Relaxed point defects in GeAl4As4O18 (P1)

Each is one defect in a periodic cell, named by the atoms that it adds and removes. Nearby atoms may have rearranged, and its site needn't be the most stable one. Unless it was free, the lattice is the bulk crystal's, which may come from another functional.

One O vacancy (Al16As16Ge4O71), relaxed in r2SCAN:
107
Lattice="-4.3962 7.5794 -0.0048 -8.7879 15.154 11.258 4.2021 22.6261 -0.0078" pbc="T T T"
Al 1.698 24.07 0.001
O 1.568 20.711 0.448
O -2.748 8.079 0.519
O 1.55 15.671 0.525
O -2.799 13.127 0.579
O 1.554 25.711 0.574
O -2.978 18.138 0.801
Al -3.545 16.508 0.906
O -1.707 10.613 1.171
O -1.805 5.539 1.293
O -1.987 20.64 1.259
O 2.391 23.11 1.289
O -1.94 25.8 1.281
O -2.139 15.564 1.362
Ge -2.125 9.01 1.799
As -2.245 29.124 1.818
As -2.043 3.979 1.864
As -2.175 13.996 1.928
As -2.198 19.132 1.923
Ge -2.185 24.125 1.852
O -4.806 16.059 2.188
O -0.627 23.571 2.348
O -0.767 28.532 2.324
O -4.96 10.959 2.377
O -0.679 13.451 2.378
O -0.72 18.536 2.401
O 1.095 26.582 3.148
O -3.338 29.027 3.078
O -3.031 9.071 3.234
O -3.283 13.888 3.181
O -3.279 24.101 3.186
O -3.215 19.139 3.266
Al -4.424 9.972 3.741
Al -4.496 15.06 3.69
Al -0.205 22.557 3.664
Al -4.545 25.098 3.729
Al -0.267 27.541 3.687
Al -4.525 20.135 3.809
O -5.883 14.159 4.214
O -1.522 16.555 4.294
O -5.879 19.168 4.335
O -1.535 21.602 4.307
O -1.573 26.575 4.294
O -1.521 31.579 4.3
O -4.043 16.078 5.026
O -4.17 36.146 5.028
O -4.016 11.007 5.109
O -4.074 21.165 5.13
O -4.113 26.106 5.11
O -4.05 31.032 5.077
As -6.913 14.14 5.546
As -6.945 19.189 5.627
As -2.567 21.732 5.622
As -6.97 24.262 5.584
As -2.621 26.679 5.603
As -2.601 31.668 5.583
O -7.167 15.684 6.137
O -7.208 25.824 6.111
O -2.816 28.272 6.086
O -2.832 33.254 6.074
O -7.212 20.74 6.198
O -2.804 23.289 6.163
O -6.255 13.221 6.79
O -6.313 18.272 6.883
O -6.424 23.354 6.887
O -6.369 28.387 6.887
O -1.988 30.83 6.906
O -6.366 33.414 6.889
Al -6.512 11.608 7.425
Al -6.546 16.642 7.457
Al -6.602 21.738 7.497
Al -6.521 26.742 7.465
Al -2.29 29.197 7.469
Al -6.671 31.813 7.55
O -9.392 18.619 8.123
O -5.059 21.155 8.081
O -9.445 23.572 8.07
O -5.087 26.057 8.111
O -5.124 31.154 8.081
O -5.163 36.182 8.107
O -7.774 26.677 8.736
O -3.468 34.166 8.737
O -7.659 16.631 8.822
O -7.831 36.732 8.78
O -7.658 21.727 8.908
O -7.758 31.777 8.881
As -8.937 17.565 9.334
As -8.945 27.706 9.286
As -4.69 30.121 9.323
As -4.7 35.132 9.319
As -8.991 22.625 9.373
As -9.248 32.483 9.409
O -10.295 26.715 9.72
O -10.2 21.57 9.85
O -5.94 29.128 9.824
O -5.975 34.118 9.789
O -5.96 39.229 9.89
O -8.623 23.648 10.647
O -8.586 38.611 10.64
O -8.437 18.519 10.687
O -8.544 28.525 10.68
O -8.64 33.673 10.668
O -8.615 43.564 10.669
Al -11.306 21.615 11.232
Ge -11.258 26.684 11.186
Al -7.004 29.237 11.226
Ge -7.085 34.152 11.203
